Relaxed surfaces of Nd2Zr2O7 (Fd-3m)

Miller indices refer to the conventional cell with roughly a = 10.7 Å. A slab's termination, or an adsorbate's site, needn't be the most stable one. Unless it was free, the lattice is the bulk crystal's, which may come from another functional.

A (211) slab (16 Nd, 56 O and 16 Zr atoms), relaxed in r2SCAN with the first 32 atoms held:
88
Lattice="7.5726 0 0 0 18.549 0 0 0 24.2641" pbc="T T F"
O 1.893 2.57 10.683
O 1.893 7.208 10.683
Nd 1.893 0 11.039
Zr 5.679 0 11.039
O 5.679 6.956 11.039
Zr 1.893 9.274 11.039
Nd 5.679 9.274 11.039
O 5.679 11.593 11.039
O 1.893 11.341 11.395
O 1.893 15.979 11.395
O 4.095 3.613 11.954
O 7.264 3.613 11.954
O 4.095 17.524 11.954
O 7.264 17.524 11.954
Nd 0 6.183 12.132
Nd 3.786 6.183 12.132
Zr 0 15.457 12.132
Zr 3.786 15.457 12.132
O 0.308 8.753 12.31
O 3.478 8.753 12.31
O 0.308 13.391 12.31
O 3.478 13.391 12.31
O 5.679 1.025 12.869
O 5.679 14.936 12.869
O 1.893 0.773 13.225
Nd 1.893 3.091 13.225
Zr 5.679 3.091 13.225
O 1.893 5.41 13.225
Zr 1.893 12.366 13.225
Nd 5.679 12.366 13.225
O 5.679 5.158 13.581
O 5.679 9.796 13.581
O 0.134 6.452 7.696
O 4.86 16.444 7.731
Nd 3.734 0.132 7.821
O 3.564 2.251 7.79
O 2.955 7.399 7.771
Zr 3.873 8.989 7.908
O 5.578 13.111 8.531
O 1.52 3.906 8.589
O 5.487 8.441 8.596
Zr 1.611 5.972 8.836
Zr 5.581 15.03 8.823
O 1.982 17.669 8.77
Nd 5.799 5.989 8.894
O 1.884 13.22 8.904
Nd 1.903 15.478 9.13
O 5.706 3.531 9.256
Zr 3.541 3.244 9.52
O 3.59 5.256 9.534
O 3.413 10.032 9.533
O 0.274 9.947 9.797
Zr 0.049 3.208 9.908
Nd 0.066 12.094 9.896
O 4.116 0.668 9.964
O 7.21 15.323 9.991
O 0.072 5.304 10.072
Nd 3.693 12.358 10.065
O 4.071 14.951 10.133
O 7.161 1.019 10.191
O 3.375 11.347 14.073
O 0.285 15.964 14.131
Nd 7.479 0.008 14.199
O 3.859 7.062 14.193
O 0.33 11.698 14.3
O 3.424 15.592 14.273
Nd 3.852 0.272 14.368
Zr 3.835 9.158 14.356
O 4.06 2.419 14.467
O 7.2 2.334 14.731
O 7.376 7.11 14.73
Zr 7.328 9.122 14.744
O 1.92 8.835 15.008
Nd 5.689 15.437 15.134
Nd 2.013 6.377 15.371
Zr 5.397 6.394 15.428
Zr 1.795 15.885 15.441
O 5.671 17.695 15.361
O 5.769 13.246 15.494
O 1.701 3.925 15.668
O 5.306 8.46 15.676
O 1.792 17.804 15.733
Zr 0.087 3.377 16.356
Nd 7.521 12.234 16.443
O 6.741 4.967 16.493
O 7.35 10.115 16.474
O 1.074 14.471 16.533
O 3.92 5.914 16.569

A (211) slab (16 Nd, 56 O and 16 Zr atoms), relaxed in r2SCAN with the first 52 atoms held:
88
Lattice="7.5726 0 0 0 18.549 0 0 0 24.2641" pbc="T T F"
O 0.134 6.452 6.446
O 3.564 2.251 6.54
O 2.955 7.399 6.521
O 4.86 16.444 6.481
Nd 3.734 0.132 6.571
Zr 3.873 8.989 6.658
O 1.52 3.906 7.339
O 5.487 8.441 7.346
O 5.578 13.111 7.281
O 1.982 17.669 7.52
Zr 1.611 5.972 7.586
Nd 5.799 5.989 7.644
Zr 5.581 15.03 7.573
O 1.884 13.22 7.654
Nd 1.903 15.478 7.88
O 5.706 3.531 8.006
Zr 3.541 3.244 8.27
O 3.59 5.256 8.284
O 3.413 10.032 8.283
O 0.274 9.947 8.547
Nd 0.066 12.094 8.646
O 4.116 0.668 8.714
Zr 0.049 3.208 8.658
O 7.21 15.323 8.741
O 0.072 5.304 8.822
Nd 3.693 12.358 8.815
O 7.161 1.019 8.941
O 4.071 14.951 8.883
O 1.893 2.57 9.433
O 1.893 7.208 9.433
Nd 1.893 0 9.789
Zr 5.679 0 9.789
O 5.679 6.956 9.789
Zr 1.893 9.274 9.789
Nd 5.679 9.274 9.789
O 5.679 11.593 9.789
O 1.893 11.341 10.145
O 1.893 15.979 10.145
O 4.095 3.613 10.704
O 7.264 3.613 10.704
O 4.095 17.524 10.704
O 7.264 17.524 10.704
Nd 0 6.183 10.882
Nd 3.786 6.183 10.882
Zr 0 15.457 10.882
Zr 3.786 15.457 10.882
O 0.308 8.753 11.06
O 3.478 8.753 11.06
O 0.308 13.391 11.06
O 3.478 13.391 11.06
O 5.679 1.025 11.619
O 5.679 14.936 11.619
O 1.852 0.742 11.93
Nd 2.048 3.142 11.854
Zr 1.943 12.2 11.896
Zr 5.569 3.21 11.974
O 1.894 5.414 11.988
Nd 5.664 12.217 12.112
O 5.763 9.958 12.196
O 5.669 5.168 12.479
O 3.455 11.316 12.848
Nd 7.447 0.063 12.945
O 3.903 7.071 12.942
O 0.267 15.972 12.896
O 0.401 11.584 13.034
O 3.433 15.64 13.006
Nd 3.832 0.247 13.081
O 3.989 2.446 13.14
Zr 3.877 9.176 13.073
O 7.417 7.168 13.451
Zr 7.398 9.191 13.458
O 7.065 2.367 13.556
O 1.985 8.867 13.726
Nd 5.675 15.432 13.858
Nd 2.032 6.398 14.132
O 5.641 17.685 14.085
Zr 5.443 6.473 14.235
Zr 1.804 15.9 14.167
O 5.375 8.565 14.343
O 5.888 13.232 14.292
O 1.717 3.957 14.377
O 1.825 17.822 14.468
Zr 0.09 3.45 15.075
O 7.434 10.117 15.215
Nd 0.098 12.252 15.182
O 6.802 5.088 15.28
O 1.233 14.441 15.296
O 3.947 6.054 15.371

A (211) slab with H2O added as an adsorbate (2 H, 16 Nd, 57 O and 16 Zr atoms), relaxed in r2SCAN with the first 52 atoms held:
91
Lattice="7.5726 0 0 0 18.549 0 0 0 24.2641" pbc="T T F"
O 0.134 6.452 6.446
O 3.564 2.251 6.54
O 2.955 7.399 6.521
O 4.86 16.444 6.481
Nd 3.734 0.132 6.571
Zr 3.873 8.989 6.658
O 1.52 3.906 7.339
O 5.487 8.441 7.346
O 5.578 13.111 7.281
O 1.982 17.669 7.52
Zr 1.611 5.972 7.586
Nd 5.799 5.989 7.644
Zr 5.581 15.03 7.573
O 1.884 13.22 7.654
Nd 1.903 15.478 7.88
O 5.706 3.531 8.006
Zr 3.541 3.244 8.27
O 3.59 5.256 8.284
O 3.413 10.032 8.283
O 0.274 9.947 8.547
Nd 0.066 12.094 8.646
O 4.116 0.668 8.714
Zr 0.049 3.208 8.658
O 7.21 15.323 8.741
O 0.072 5.304 8.822
Nd 3.693 12.358 8.815
O 7.161 1.019 8.941
O 4.071 14.951 8.883
O 1.893 2.57 9.433
O 1.893 7.208 9.433
Nd 1.893 0 9.789
Zr 5.679 0 9.789
O 5.679 6.956 9.789
Zr 1.893 9.274 9.789
Nd 5.679 9.274 9.789
O 5.679 11.593 9.789
O 1.893 11.341 10.145
O 1.893 15.979 10.145
O 4.095 3.613 10.704
O 7.264 3.613 10.704
O 4.095 17.524 10.704
O 7.264 17.524 10.704
Nd 0 6.183 10.882
Nd 3.786 6.183 10.882
Zr 0 15.457 10.882
Zr 3.786 15.457 10.882
O 0.308 8.753 11.06
O 3.478 8.753 11.06
O 0.308 13.391 11.06
O 3.478 13.391 11.06
O 5.679 1.025 11.619
O 5.679 14.936 11.619
O 1.867 0.733 11.933
Nd 1.993 3.141 11.95
Zr 5.6 3.056 11.947
Zr 1.94 12.211 11.892
O 1.916 5.463 11.96
Nd 5.654 12.199 12.115
O 5.756 9.927 12.194
O 3.439 11.279 12.835
O 4.089 7.002 12.944
O 0.278 15.898 12.905
Nd 7.481 0.055 13.025
O 0.397 11.545 13.002
O 3.439 15.594 12.996
Nd 3.811 0.195 13.118
O 6.015 4.756 13.108
Zr 3.884 9.151 13.073
O 3.967 2.425 13.201
O 7.293 7.204 13.265
Zr 7.465 9.199 13.364
O 7.015 2.221 13.474
O 1.991 8.76 13.647
Nd 5.679 15.392 13.858
O 5.627 17.625 14.054
O 1.397 4.03 14.186
Nd 2 6.315 14.171
Zr 1.819 15.819 14.16
O 5.896 13.177 14.284
O 1.869 17.745 14.44
Zr 5.507 6.659 14.463
O 5.277 8.668 14.491
Zr 7.098 3.922 14.662
H 4.506 3.002 14.793
O 7.533 10.045 15.157
Nd 0.1 12.19 15.184
O 1.292 14.317 15.261
O 3.945 5.859 15.369
O 5.005 3.42 15.543
O 7.043 5.696 15.512
H 4.527 4.307 15.658

A (211) slab (16 Nd, 56 O and 16 Zr atoms), relaxed in r2SCAN with the first 52 atoms held:
88
Lattice="7.5726 0 0 0 18.549 0 0 0 24.2641" pbc="T T F"
O 0.134 6.452 6.446
O 3.564 2.251 6.54
O 2.955 7.399 6.521
O 4.86 16.444 6.481
Nd 3.734 0.132 6.571
Zr 3.873 8.989 6.658
O 1.52 3.906 7.339
O 5.487 8.441 7.346
O 5.578 13.111 7.281
O 1.982 17.669 7.52
Zr 1.611 5.972 7.586
Nd 5.799 5.989 7.644
Zr 5.581 15.03 7.573
O 1.884 13.22 7.654
Nd 1.903 15.478 7.88
O 5.706 3.531 8.006
Zr 3.541 3.244 8.27
O 3.59 5.256 8.284
O 3.413 10.032 8.283
O 0.274 9.947 8.547
Nd 0.066 12.094 8.646
O 4.116 0.668 8.714
Zr 0.049 3.208 8.658
O 7.21 15.323 8.741
O 0.072 5.304 8.822
Nd 3.693 12.358 8.815
O 7.161 1.019 8.941
O 4.071 14.951 8.883
O 1.893 2.57 9.433
O 1.893 7.208 9.433
Nd 1.893 0 9.789
Zr 5.679 0 9.789
O 5.679 6.956 9.789
Zr 1.893 9.274 9.789
Nd 5.679 9.274 9.789
O 5.679 11.593 9.789
O 1.893 11.341 10.145
O 1.893 15.979 10.145
O 4.095 3.613 10.704
O 7.264 3.613 10.704
O 4.095 17.524 10.704
O 7.264 17.524 10.704
Nd 0 6.183 10.882
Nd 3.786 6.183 10.882
Zr 0 15.457 10.882
Zr 3.786 15.457 10.882
O 0.308 8.753 11.06
O 3.478 8.753 11.06
O 0.308 13.391 11.06
O 3.478 13.391 11.06
O 5.679 1.025 11.619
O 5.679 14.936 11.619
O 1.825 0.743 11.935
Nd 2.015 3.151 11.859
O 1.92 5.469 11.911
Zr 1.945 12.204 11.897
Zr 5.54 3.041 11.987
Nd 5.676 12.209 12.111
O 5.769 9.934 12.182
O 3.461 11.29 12.833
O 4.104 6.994 12.948
O 0.262 15.907 12.913
Nd 7.455 0.048 13.049
O 0.402 11.562 13.016
O 3.423 15.588 12.99
Nd 3.785 0.214 13.127
O 3.905 2.427 13.12
O 5.986 4.749 13.121
Zr 3.909 9.173 13.064
O 7.341 7.178 13.412
Zr 7.435 9.189 13.41
O 2.001 8.81 13.62
O 6.822 2.143 13.686
Nd 5.659 15.388 13.859
O 1.377 4.109 14.112
Nd 2.029 6.425 14.109
O 5.595 17.616 14.056
Zr 1.81 15.824 14.16
O 5.898 13.18 14.291
O 1.856 17.752 14.445
O 5.33 8.699 14.455
Zr 7.144 3.933 14.604
Zr 5.425 6.65 14.567
O 7.556 10.059 15.183
Nd 0.108 12.205 15.196
O 1.301 14.328 15.272
O 3.794 6.234 15.489
O 6.717 5.481 15.706
